Relaxed structures from a DFT study of an N vacancy near the interface of Si3N4 on the polar faces of Al0.25Ga0.75N

They can include metastable forms and reference structures, such as a clean host or a free molecule. Learned potentials proposed many of the starting structures, and made any amorphous part.

A periodic cell (Al20Ga55H21N145Si50, charge +3), relaxed in r2SCAN:
291
Lattice="11.4786 0 0 -0.4415 11.4701 0 -0.3003 -0.2072 23.7841" pbc="T T T"
H 7.199 10.381 0.089
N 10.141 1.16 0.467
N 6.726 1.724 0.6
N 9.095 4.312 0.695
N -0.079 6.598 0.727
N 3.755 2.771 0.832
N 0.701 3.509 0.805
N 6.047 5.004 0.794
N 2.112 8.922 0.82
N 10.545 9.65 0.844
N 1.615 0.425 0.934
N 3.048 5.828 0.931
N 8.271 7.331 0.944
N 5.214 8.065 0.889
N 4.425 11.241 0.915
N 7.474 10.389 1.063
Ga 8.666 2.4 1.161
Al 0.378 1.682 1.349
Ga 5.583 3.172 1.401
Ga 1.755 7.076 1.403
Ga 10.078 7.86 1.44
Ga 3.895 9.419 1.406
Al 0.822 10.193 1.41
Al 9.253 10.927 1.351
Ga 3.324 0.926 1.458
Ga 2.497 4.136 1.47
Ga 10.889 4.795 1.453
Ga 7.8 5.534 1.473
Al 4.705 6.289 1.46
Ga 6.962 8.59 1.559
Ga 6.593 0.144 1.774
N 8.69 2.467 3.164
N 0.308 1.754 3.26
N 5.639 3.292 3.33
N 10.912 4.812 3.345
N 0.833 10.078 3.319
N 9.205 10.914 3.257
N 3.449 0.965 3.401
N 2.531 4.062 3.409
N 7.788 5.527 3.38
N 4.784 6.328 3.369
N 1.697 7.113 3.384
N 10.055 7.839 3.36
N 3.873 9.338 3.368
N 6.918 8.597 3.463
N 6.536 0.194 3.596
Ga 1.639 0.446 3.923
Ga 10.049 1.231 3.926
Ga 9.149 4.249 3.944
Al 3.002 5.832 3.939
Ga 6.963 2.034 4.021
Ga 3.856 2.759 3.996
Ga 0.767 3.504 3.985
Al 6.044 5.051 3.967
Ga -0.069 6.591 4.007
Ga 8.29 7.319 4.013
Al 5.172 8.086 4.007
Al 2.118 8.861 3.983
Ga 10.538 9.642 3.964
Ga 7.479 10.375 4.061
Ga 4.273 11.13 4.072
N 6.07 5.033 5.846
N 1.657 0.461 5.887
N 10.056 1.23 5.873
N 6.961 1.97 5.947
N 3.871 2.756 5.928
N 0.745 3.538 5.928
N 9.218 4.279 5.888
N 2.968 5.841 5.855
N 8.3 7.343 5.935
N 5.157 8.129 5.889
N 2.143 8.85 5.888
N 10.514 9.648 5.903
N -0.061 6.55 5.952
N 7.409 10.432 5.976
N 4.332 11.122 6.007
Al 6.521 0.206 6.536
Ga 0.346 1.735 6.55
Ga 8.741 2.496 6.538
Ga 2.537 4.049 6.522
Al 10.948 4.795 6.522
Ga 7.839 5.534 6.493
Ga 4.746 6.316 6.51
Al 1.692 7.095 6.486
Ga 10.082 7.865 6.536
Ga 6.941 8.623 6.523
Al 3.862 9.358 6.534
Ga 0.815 10.142 6.541
Ga 3.419 0.967 6.551
Ga 5.636 3.267 6.555
Ga 9.196 10.922 6.554
N 6.519 0.217 8.434
N 10.964 4.794 8.424
N 7.8 5.538 8.424
N 1.704 7.096 8.381
N 3.898 9.323 8.426
N 3.402 1.002 8.5
N 0.386 1.702 8.515
N 8.741 2.506 8.465
N 5.615 3.284 8.501
N 2.587 4.002 8.48
N 4.809 6.307 8.471
N 10.076 7.907 8.482
N 6.917 8.619 8.456
N 0.833 10.191 8.513
N 9.189 10.932 8.492
Ga 9.171 4.312 9.036
Ga -0.061 6.604 9.012
Ga 8.275 7.34 8.993
Al 5.201 8.079 9.018
Ga 4.292 11.146 9.037
Al 1.7 0.467 9.126
Ga 10.064 1.246 9.12
Ga 6.969 1.995 9.093
Al 3.883 2.748 9.075
Ga 0.815 3.512 9.117
Al 6.089 5.028 9.056
Ga 3.005 5.807 9.06
Ga 2.128 8.855 9.091
Ga 10.533 9.709 9.143
Ga 7.409 10.408 9.069
N 8.293 7.358 10.902
N 5.191 8.077 10.905
N 1.683 0.478 11.037
N 3.905 2.742 10.96
N 9.176 4.325 10.959
N 6.116 4.999 10.958
N 2.952 5.832 11.019
N -0.03 6.668 10.961
N 7.42 10.409 11.029
N 4.257 11.064 10.979
N 10.046 1.317 11.062
N 7.042 1.978 11.067
N 0.802 3.495 11.129
N 2.155 8.806 11.105
N 10.53 9.782 11.148
Ga 10.948 4.866 11.501
Ga 4.768 6.265 11.539
Ga 10.031 7.941 11.477
Ga 6.964 8.603 11.528
Al 3.928 9.294 11.515
Ga 6.463 0.167 11.569
Al 0.338 1.698 11.628
Al 8.774 2.603 11.609
Ga 5.661 3.211 11.596
Ga 7.847 5.608 11.618
Al 1.678 7.052 11.599
Ga 3.466 0.97 11.682
Ga 2.615 4.021 11.709
Ga 9.11 11.043 11.744
Ga 0.887 10.176 11.754
H 0.244 1.359 13.19
H 3.711 1.11 13.263
N 6.103 -0.024 13.409
N 8.925 3.01 13.431
N 10.773 5.311 13.401
N 9.868 7.961 13.375
N 6.94 8.31 13.428
N 3.069 4.165 13.549
N 4.95 6.131 13.453
N 4.075 8.809 13.508
N 8.061 5.786 13.56
N 5.633 3.11 13.688
N 1.408 7.194 13.683
N 1.474 9.983 13.723
N 9.033 0 13.764
H 4.395 9.762 13.799
H 6.62 3.333 13.878
H -0.008 4.645 13.853
Si -0.403 6.973 13.934
H 0.426 2.626 14.034
Si 9.185 4.618 14.017
Si 8.336 7.451 13.993
Si 5.474 7.631 14.002
Si 2.411 8.63 14.11
Si 4.63 4.604 14.164
H 9.342 11.009 14.343
Si 5.643 1.331 14.415
Si 6.989 11.171 14.456
Si 8.866 1.724 14.552
N 0.568 3.417 14.677
Si 2.197 3.771 14.928
N 7.277 1.365 15.136
Si 0.773 10.71 15.062
N 1.485 0.864 15.457
Si 1.448 6.743 15.497
N 10.592 10.714 15.566
N 4.682 0.475 15.74
N 10.106 1.849 15.712
N 3.345 2.719 15.738
N 9.539 4.466 15.662
N -0.227 7.08 15.678
N 5.678 7.647 15.712
N 8.494 7.849 15.714
N 6.622 10.166 15.776
N 4.804 4.74 15.91
N 2.067 5.269 15.9
N 2.671 7.99 15.855
Si 10.842 3.409 15.967
Si 3.033 1.143 16.153
Si -0.125 0.895 16.305
Si 7.046 8.574 16.285
H 9.223 5.064 16.417
N 1.239 10.013 16.627
Si 9.882 7.499 16.724
Si 4.337 7.869 16.664
Si 5.291 10.864 16.712
Si 4.554 3.301 16.833
H 6.439 2.073 16.917
Si 3.429 5.284 16.874
Si -0.409 10.148 17.121
N 4.196 9.539 17.175
Si 2.49 9.261 17.348
N 0.206 3.338 17.361
N 5.722 2.366 17.597
H 6.665 5.953 17.677
N 3.941 6.608 17.748
N 2.762 1.211 17.845
N 9.329 6.317 17.824
N 10.425 8.761 17.783
N -0.173 0.192 17.955
N 3.429 4.024 18.048
N 6.988 8.745 18.016
N 6.816 0.068 18.061
H 2.024 0.582 18.145
H 9.183 2.414 18.497
Si 7.792 6.052 18.612
Si 2.572 2.669 18.757
Si 7.327 10.299 18.767
Si 6.003 1.321 18.997
Si -0.208 3.334 18.959
N 2.147 8.849 18.957
N 9.867 2.217 19.222
Si 10.348 0.56 19.392
Si 4.287 5.941 19.4
Si 10.003 5.896 19.375
N 8.946 10.486 19.387
N 8.501 4.741 19.494
Si 10.134 9.038 19.458
N -0.054 5.055 19.636
Si 6.339 8.128 19.551
N 1.12 2.568 19.681
N 4.803 7.566 19.839
N 4.975 0.144 19.889
N 5.489 4.797 19.917
N 3.659 2.446 20.073
N 7.396 6.97 20.094
N 9.883 7.494 20.139
Si 3.186 7.989 20.113
N 6.465 2.475 20.241
N 6.428 9.729 20.244
Si 1.701 9.997 20.242
N 2.728 6.262 20.258
Si 7.178 4.091 20.351
N -0.001 9.711 20.365
N 2.216 0.188 20.559
Si 4.92 3.352 20.631
Si 3.742 0.897 20.726
Si 1.124 5.784 20.827
Si 4.827 10.259 20.89
Si 1.103 1.44 20.976
H -0.382 10.423 21.004
N 11.016 0.735 21.132
N 3.24 9.417 21.108
Si 8.628 7.373 21.317
H 0.234 8.061 21.291
N 0.588 7.217 21.718
H 7.633 0.986 21.759
Si 7.342 10.179 21.761
N 8.425 0.351 21.873
N 7.288 4.267 22.095
N 8.24 8.809 22.136
N 4.499 3.721 22.265
N 0.681 4.924 22.292
N 9.425 5.985 22.283
N 4.14 1.084 22.383
Si 9.842 1.237 22.38
N 1.657 2.336 22.358
N 10.094 3.017 22.355
H 5.518 6.175 22.401
N 5.675 10.612 22.368
Si 8.901 4.342 22.721
Si 0.349 3.384 22.843
Si 5.746 4.779 22.835
Si -0.359 6.241 22.765
Si 3.346 2.541 22.896
Si 5.339 0.35 23.331
H 1.842 8.667 23.582
H 10.177 9.396 23.606
H 7.949 7.239 23.715
H 4.956 7.867 23.652

A periodic cell (Al20Ga55H21N145Si50, charge +2, net moment 1 μB), relaxed in r2SCAN:
291
Lattice="11.4786 0 0 -0.4415 11.4701 0 -0.3003 -0.2072 23.7841" pbc="T T T"
H 7.193 10.383 0.072
N 10.148 1.185 0.432
N 6.716 1.737 0.587
N 9.096 4.336 0.664
N 3.731 2.768 0.829
N 0.698 3.516 0.794
N 6.038 5.01 0.797
N -0.09 6.613 0.765
N 2.111 8.929 0.823
N 10.542 9.66 0.838
N 1.612 0.431 0.914
N 3.044 5.839 0.94
N 8.266 7.342 0.936
N 5.211 8.072 0.885
N 4.425 11.246 0.899
N 7.473 10.4 1.045
Ga 8.666 2.42 1.133
Al 0.377 1.689 1.333
Al 9.252 10.945 1.33
Ga 5.57 3.178 1.393
Ga 1.753 7.087 1.419
Ga 3.895 9.427 1.402
Al 0.819 10.201 1.403
Ga 3.32 0.924 1.454
Ga 2.49 4.145 1.472
Ga 10.879 4.799 1.451
Ga 7.796 5.54 1.464
Al 4.703 6.295 1.462
Ga 10.066 7.878 1.452
Ga 6.959 8.602 1.552
Ga 6.592 0.155 1.758
N 8.692 2.472 3.146
N 0.311 1.754 3.248
N 9.206 10.921 3.24
N 5.637 3.292 3.323
N 10.913 4.81 3.341
N 0.835 10.082 3.311
N 3.45 0.964 3.394
N 2.532 4.064 3.407
N 7.79 5.529 3.371
N 4.787 6.331 3.368
N 1.699 7.117 3.391
N 10.053 7.846 3.365
N 3.875 9.342 3.363
N 6.921 8.603 3.454
N 6.539 0.197 3.582
Ga 1.641 0.448 3.926
Ga 10.052 1.234 3.919
Ga 9.148 4.25 3.941
Al 3.005 5.833 3.942
Ga 6.966 2.035 4.014
Ga 3.856 2.756 3.997
Ga 0.768 3.502 3.984
Al 6.047 5.051 3.965
Ga -0.07 6.592 4.006
Ga 8.288 7.321 4.013
Al 5.176 8.089 4.005
Al 2.12 8.867 3.984
Ga 10.539 9.651 3.961
Ga 7.482 10.38 4.057
Ga 4.277 11.133 4.071
N 6.078 5.028 5.842
N 1.665 0.456 5.886
N 10.064 1.224 5.869
N 6.968 1.965 5.94
N 3.876 2.748 5.926
N 0.752 3.53 5.923
N 9.221 4.272 5.881
N 2.976 5.836 5.85
N -0.056 6.544 5.944
N 8.305 7.339 5.93
N 5.167 8.127 5.882
N 2.149 8.85 5.884
N 10.521 9.647 5.896
N 7.417 10.429 5.971
N 4.339 11.121 6.002
Al 6.527 0.2 6.541
Ga 8.748 2.489 6.538
Ga 2.545 4.045 6.526
Al 10.955 4.787 6.517
Ga 7.846 5.532 6.498
Ga 4.753 6.314 6.511
Al 1.699 7.091 6.483
Ga 10.09 7.863 6.535
Ga 6.95 8.618 6.529
Al 3.872 9.355 6.532
Ga 3.425 0.96 6.566
Ga 0.356 1.727 6.557
Ga 5.641 3.261 6.555
Ga 0.82 10.139 6.552
Ga 9.205 10.913 6.563
N 6.528 0.204 8.436
N 10.973 4.775 8.409
N 7.815 5.533 8.427
N 1.713 7.086 8.366
N 3.916 9.315 8.411
N 3.411 0.99 8.515
N 0.403 1.687 8.519
N 8.752 2.489 8.464
N 5.622 3.273 8.497
N 2.598 3.992 8.477
N 4.821 6.301 8.463
N 10.092 7.9 8.469
N 6.936 8.608 8.458
N 0.84 10.182 8.514
N 9.207 10.911 8.499
Ga 9.186 4.299 9.037
Ga -0.051 6.589 9.008
Ga 8.305 7.337 9.012
Al 5.214 8.074 9.024
Ga 10.08 1.227 9.12
Ga 6.976 1.984 9.095
Al 3.889 2.74 9.09
Ga 0.826 3.503 9.12
Al 6.099 5.021 9.052
Ga 3.012 5.804 9.066
Ga 2.146 8.845 9.094
Ga 7.422 10.396 9.079
Ga 4.3 11.124 9.058
Al 1.71 0.445 9.158
Ga 10.553 9.682 9.178
N 6.13 4.987 10.943
N -0.023 6.629 10.928
N 8.34 7.355 10.919
N 5.216 8.068 10.902
N 3.91 2.738 10.977
N 9.189 4.3 10.957
N 2.965 5.827 11.008
N 7.438 10.396 11.035
N 4.269 11.039 10.996
N 1.693 0.446 11.077
N 10.069 1.287 11.057
N 7.049 1.964 11.063
N 0.813 3.477 11.12
N 2.184 8.794 11.05
N 10.559 9.744 11.188
Ga 10.965 4.854 11.507
Ga 4.778 6.259 11.534
Ga 6.988 8.583 11.54
Ga 6.473 0.149 11.575
Al 0.355 1.687 11.641
Al 8.791 2.569 11.59
Ga 5.673 3.208 11.601
Ga 7.859 5.601 11.595
Al 1.67 7.059 11.625
Ga 10.093 7.893 11.569
Al 3.935 9.256 11.569
Ga 3.482 0.953 11.697
Ga 2.612 4.035 11.719
Ga 9.136 11.013 11.742
Ga 0.945 10.108 11.821
H 0.231 1.441 13.216
H 3.756 1.116 13.278
N 6.121 -0.014 13.41
N 8.963 2.948 13.403
N 10.803 5.207 13.431
N 5.006 6.098 13.434
N 6.996 8.281 13.43
N 8.081 5.757 13.523
N 1.402 7.157 13.493
N 9.99 7.826 13.469
N 4.082 8.691 13.507
N 3.011 4.191 13.578
N 5.612 3.114 13.698
N 1.587 9.844 13.748
N 9.042 -0.004 13.79
H 0 4.538 13.84
H 6.587 3.363 13.905
H 4.291 9.628 13.895
Si 9.174 4.568 13.958
Si -0.204 6.851 14.038
Si 8.402 7.411 13.99
Si 5.51 7.607 14.004
H 0.424 2.596 14.19
Si 4.594 4.615 14.154
Si 2.403 8.354 14.227
H 9.34 10.963 14.334
Si 5.638 1.331 14.413
Si 6.987 11.174 14.467
Si 8.858 1.713 14.568
N 0.558 3.341 14.892
Si 2.186 3.82 14.996
Si 0.886 10.604 15.034
N 7.277 1.375 15.143
N 1.527 0.797 15.374
N 10.663 10.615 15.498
N 9.303 4.321 15.629
N 4.692 0.471 15.745
N 3.353 2.72 15.72
N 5.734 7.639 15.719
N 8.478 7.854 15.709
N 10.115 1.806 15.781
N -0.375 6.792 15.808
N 6.639 10.186 15.796
N 4.738 4.789 15.889
N 2.84 8.05 15.904
Si 10.684 3.408 16.001
N 1.988 5.277 15.999
Si -0.1 0.76 16.127
Si 3.05 1.139 16.116
H 9.073 5.035 16.305
Si 7.054 8.59 16.292
N 1.292 10.006 16.642
Si 9.803 7.521 16.717
Si 4.393 7.899 16.663
Si 5.292 10.865 16.735
Si 4.523 3.349 16.825
Si 0.552 5.709 16.798
H 6.422 2.127 16.93
Si 3.413 5.378 16.875
Si -0.339 10.133 17.096
Si 2.552 9.177 17.273
N 4.288 9.557 17.301
N -0.118 4.168 17.372
N 5.695 2.414 17.6
N -0.136 0.232 17.85
N 2.729 1.266 17.797
H 6.816 6.072 17.776
N 4.018 6.631 17.803
N 10.407 8.799 17.778
N 9.391 6.357 17.91
N 3.413 4.059 18.032
N 7.071 8.786 18.026
N 6.823 0.128 18.059
H 2.05 0.597 18.137
Si 2.604 2.71 18.727
Si 7.93 5.9 18.739
Si 7.331 10.359 18.746
H 9.048 2.747 18.844
N 2.185 8.862 18.938
Si 5.968 1.35 18.988
N 9.979 2.36 18.989
Si -0.261 3.607 18.989
Si 10.531 6.468 19.159
Si 10.378 0.694 19.252
N 8.959 10.633 19.324
N 8.312 4.422 19.371
Si 4.336 6.008 19.441
Si 10.132 9.249 19.441
N 1.075 2.686 19.521
Si 6.453 8.117 19.545
N 0.013 5.245 19.786
N 4.951 0.16 19.856
N 4.894 7.611 19.892
N 5.419 4.804 19.979
N 3.585 2.465 20.096
N 7.519 6.949 20.127
Si 3.256 8.065 20.094
N 9.983 7.715 20.167
N 6.481 9.755 20.231
Si 1.737 10.053 20.167
N 6.335 2.439 20.307
Si 7.066 4.029 20.341
N 2.788 6.351 20.33
N 0.033 9.843 20.307
N 2.198 0.257 20.491
Si 3.731 0.907 20.718
Si 4.837 3.368 20.663
Si 1.097 1.546 20.863
Si 4.861 10.289 20.852
H -0.308 10.605 20.912
N 11.008 0.846 21.025
Si 1.233 5.903 20.971
N 3.264 9.488 21.086
Si 8.708 7.416 21.318
H 0.296 8.166 21.408
Si 7.37 10.224 21.744
N 8.437 0.406 21.838
H 7.629 1.028 21.767
N 0.622 7.31 21.839
N 7.263 4.277 22.091
N 8.296 8.869 22.117
Si 9.857 1.288 22.325
N 1.635 2.396 22.285
N 10.102 3.073 22.317
N 4.454 3.739 22.299
N 9.446 6.041 22.283
N 5.695 10.653 22.341
N 4.109 1.088 22.379
N 0.711 4.989 22.36
H 5.49 6.188 22.417
Si 8.885 4.387 22.677
Si 0.346 3.426 22.834
Si 5.728 4.79 22.835
Si -0.362 6.289 22.812
Si 3.317 2.546 22.894
Si 5.331 0.364 23.313
H 4.951 7.867 23.648
H 1.833 8.659 23.585
H 10.165 9.399 23.6
H 7.953 7.24 23.707

A periodic cell (Al20Ga55H21N145Si50, charge +1), relaxed in r2SCAN:
291
Lattice="11.4786 0 0 -0.4415 11.4701 0 -0.3003 -0.2072 23.7841" pbc="T T T"
H 7.204 10.394 0.062
N 10.157 1.179 0.44
N 6.73 1.731 0.588
N 9.108 4.333 0.657
N 3.741 2.76 0.834
N 0.706 3.503 0.805
N 6.05 5.005 0.796
N -0.08 6.607 0.775
N 2.118 8.921 0.82
N 10.549 9.655 0.835
N 1.622 0.424 0.926
N 8.275 7.339 0.919
N 5.219 8.065 0.881
N 4.439 11.238 0.898
N 3.055 5.832 0.965
N 7.484 10.395 1.036
Ga 8.678 2.418 1.123
Al 0.383 1.682 1.335
Al 9.261 10.943 1.324
Ga 3.333 0.917 1.45
Ga 5.581 3.173 1.385
Ga 10.887 4.793 1.447
Ga 1.759 7.08 1.417
Ga 10.074 7.871 1.442
Ga 3.902 9.421 1.394
Al 0.826 10.192 1.398
Ga 2.495 4.134 1.47
Ga 7.809 5.536 1.452
Al 4.718 6.288 1.46
Ga 6.969 8.597 1.536
Ga 6.604 0.15 1.754
N 8.697 2.47 3.145
N 9.21 10.918 3.238
N 0.316 1.748 3.252
N 5.642 3.288 3.321
N 10.918 4.806 3.341
N 0.839 10.077 3.31
N 3.457 0.959 3.394
N 2.537 4.057 3.409
N 7.796 5.527 3.364
N 4.796 6.328 3.369
N 1.704 7.114 3.393
N 10.056 7.843 3.361
N 6.926 8.6 3.443
N 3.88 9.338 3.36
N 6.545 0.193 3.579
Ga 1.646 0.443 3.921
Ga 10.055 1.232 3.917
Ga 9.153 4.248 3.936
Al 3.011 5.829 3.933
Ga 6.971 2.033 4.01
Ga 3.862 2.752 3.994
Ga 0.773 3.498 3.982
Al 6.054 5.047 3.96
Ga -0.067 6.589 4.001
Ga 8.291 7.318 4.006
Al 5.182 8.087 3.999
Al 2.124 8.863 3.981
Ga 10.542 9.647 3.956
Ga 7.487 10.376 4.052
Ga 4.283 11.129 4.067
N 6.079 5.026 5.839
N 2.977 5.834 5.846
N 1.667 0.456 5.884
N 10.063 1.223 5.867
N 6.968 1.964 5.938
N 3.877 2.747 5.925
N 0.753 3.53 5.922
N 9.222 4.271 5.879
N -0.056 6.543 5.941
N 8.305 7.339 5.925
N 5.168 8.127 5.878
N 2.151 8.85 5.881
N 10.521 9.646 5.892
N 7.417 10.429 5.968
N 4.34 11.121 5.999
Al 6.527 0.2 6.54
Ga 8.748 2.489 6.537
Ga 2.546 4.044 6.525
Al 10.955 4.786 6.515
Ga 7.846 5.532 6.495
Ga 4.753 6.312 6.507
Al 1.7 7.089 6.479
Ga 10.09 7.863 6.531
Ga 6.95 8.618 6.527
Al 3.872 9.355 6.53
Ga 0.82 10.138 6.548
Ga 3.426 0.96 6.566
Ga 0.356 1.727 6.555
Ga 5.64 3.26 6.556
Ga 9.205 10.913 6.561
N 6.524 0.208 8.435
N 10.97 4.776 8.404
N 7.81 5.533 8.422
N 1.711 7.086 8.361
N 3.912 9.319 8.408
N 3.408 0.993 8.516
N 0.398 1.689 8.516
N 8.747 2.491 8.461
N 5.616 3.275 8.497
N 2.595 3.994 8.476
N 4.817 6.302 8.459
N 10.088 7.902 8.463
N 6.931 8.612 8.455
N 0.835 10.183 8.508
N 9.202 10.913 8.496
Ga 9.183 4.301 9.036
Ga -0.055 6.59 9.006
Ga 8.3 7.339 9.008
Al 5.208 8.076 9.022
Ga 10.076 1.229 9.123
Ga 6.971 1.988 9.099
Al 3.883 2.744 9.099
Ga 0.823 3.505 9.124
Al 6.095 5.023 9.054
Ga 3.008 5.805 9.07
Ga 2.141 8.847 9.093
Ga 7.417 10.4 9.081
Ga 4.297 11.127 9.062
Al 1.704 0.446 9.156
Ga 10.548 9.685 9.179
N 6.122 4.991 10.943
N -0.03 6.631 10.92
N 8.33 7.359 10.909
N 5.204 8.071 10.897
N 3.899 2.747 10.987
N 9.183 4.304 10.95
N 2.957 5.83 11.011
N 2.175 8.799 11.045
N 7.429 10.404 11.036
N 4.262 11.044 10.998
N 1.68 0.448 11.067
N 10.061 1.293 11.058
N 7.04 1.973 11.063
N 0.808 3.481 11.12
N 10.55 9.75 11.182
Ga 10.957 4.857 11.513
Ga 4.771 6.262 11.539
Ga 6.978 8.587 11.534
Ga 6.464 0.159 11.582
Al 0.348 1.691 11.644
Al 8.784 2.577 11.596
Ga 5.662 3.215 11.613
Ga 7.854 5.605 11.597
Al 1.66 7.065 11.628
Ga 10.084 7.896 11.564
Al 3.924 9.259 11.571
Ga 3.464 0.955 11.706
Ga 2.6 4.042 11.746
Ga 0.937 10.112 11.825
Ga 9.128 11.019 11.753
H 0.233 1.448 13.217
H 3.676 1.106 13.275
N 6.123 0.025 13.419
N 8.954 2.961 13.403
N 10.792 5.212 13.425
N 4.996 6.104 13.436
N 9.975 7.831 13.45
N 6.979 8.284 13.415
N 8.071 5.763 13.517
N 1.387 7.17 13.486
N 4.069 8.7 13.501
N 2.982 4.223 13.608
N 5.597 3.13 13.714
N 1.579 9.858 13.743
N 9.042 0.012 13.79
H 6.57 3.395 13.914
H -0.015 4.547 13.855
H 4.274 9.633 13.897
Si 9.169 4.579 13.968
Si -0.222 6.857 14.046
Si 8.388 7.42 13.981
Si 5.497 7.617 14.002
H 0.426 2.627 14.222
Si 4.569 4.634 14.176
Si 2.386 8.361 14.229
H 9.347 10.985 14.34
Si 5.662 1.361 14.443
Si 6.99 11.194 14.474
Si 8.868 1.736 14.578
N 0.544 3.376 14.914
Si 2.156 3.882 15.045
Si 0.887 10.63 15.029
N 7.291 1.393 15.161
N 1.538 0.82 15.375
N 10.662 10.658 15.468
N 9.29 4.34 15.636
N 4.696 0.508 15.748
N 3.333 2.762 15.748
N 5.718 7.655 15.711
N 8.455 7.871 15.685
N 10.12 1.837 15.785
N -0.398 6.808 15.779
N 6.63 10.198 15.79
N 4.715 4.819 15.908
N 2.831 8.066 15.9
Si 10.68 3.447 16.04
Si -0.094 0.793 16.126
Si 3.052 1.173 16.123
N 1.942 5.318 16.071
H 9.069 5.063 16.311
Si 7.042 8.597 16.287
N 1.272 10.011 16.632
Si 9.78 7.522 16.692
Si 4.382 7.912 16.665
Si 5.288 10.881 16.737
Si 4.513 3.379 16.852
Si 3.382 5.402 16.905
Si 0.505 5.817 16.919
H 6.422 2.157 16.951
Si -0.367 10.151 17.068
Si 2.538 9.192 17.269
N 4.275 9.578 17.286
N -0.132 4.175 17.415
N 5.685 2.428 17.615
N 10.348 8.838 17.724
N -0.142 0.245 17.835
N 2.736 1.274 17.806
H 6.826 6.085 17.811
N 4.015 6.653 17.813
N 9.394 6.353 17.875
N 7.055 8.787 18.016
N 6.822 0.13 18.061
H 2.045 0.609 18.133
N 3.412 4.081 18.07
Si 2.597 2.714 18.745
Si 7.985 5.898 18.73
Si 7.334 10.353 18.741
H 9.043 2.741 18.867
Si 10.77 6.464 18.946
N 2.204 8.87 18.936
Si 5.97 1.35 18.997
N 9.971 2.345 19.025
Si -0.275 3.612 19.04
Si 10.375 0.685 19.247
N 8.29 4.39 19.332
N 8.96 10.626 19.32
Si 4.331 5.994 19.444
Si 10.146 9.216 19.412
N 1.072 2.66 19.532
Si 6.473 8.09 19.543
N 4.965 0.148 19.866
N -0.04 5.172 19.873
N 4.909 7.593 19.907
N 5.416 4.798 19.996
N 3.589 2.455 20.108
N 7.564 6.943 20.119
N 10.077 7.656 20.072
Si 3.264 8.052 20.093
N 6.495 9.737 20.23
Si 1.741 10.042 20.167
N 6.335 2.432 20.319
Si 7.065 4.029 20.325
N 2.779 6.341 20.324
N 0.037 9.85 20.272
N 2.209 0.242 20.506
Si 3.741 0.894 20.722
Si 4.842 3.358 20.672
Si 1.105 1.529 20.868
Si 4.877 10.269 20.854
H -0.312 10.606 20.877
N 11.02 0.827 21.036
Si 1.208 5.859 20.959
N 3.277 9.474 21.092
Si 8.813 7.399 21.241
H 0.271 8.116 21.381
Si 7.42 10.201 21.717
N 8.451 0.397 21.844
H 7.637 1.009 21.784
N 0.64 7.295 21.843
N 7.277 4.276 22.085
N 8.394 8.867 22.053
Si 9.872 1.282 22.316
N 1.645 2.378 22.297
N 10.119 3.064 22.326
N 4.466 3.727 22.311
N 9.477 6.035 22.284
N 5.722 10.633 22.342
N 4.122 1.075 22.385
N 0.758 4.982 22.41
H 5.493 6.183 22.42
Si 8.905 4.39 22.659
Si 0.361 3.418 22.841
Si 5.744 4.784 22.827
Si -0.337 6.274 22.816
Si 3.327 2.533 22.895
Si 5.35 0.346 23.303
H 4.953 7.857 23.643
H 1.834 8.645 23.582
H 10.163 9.391 23.595
H 7.979 7.225 23.687
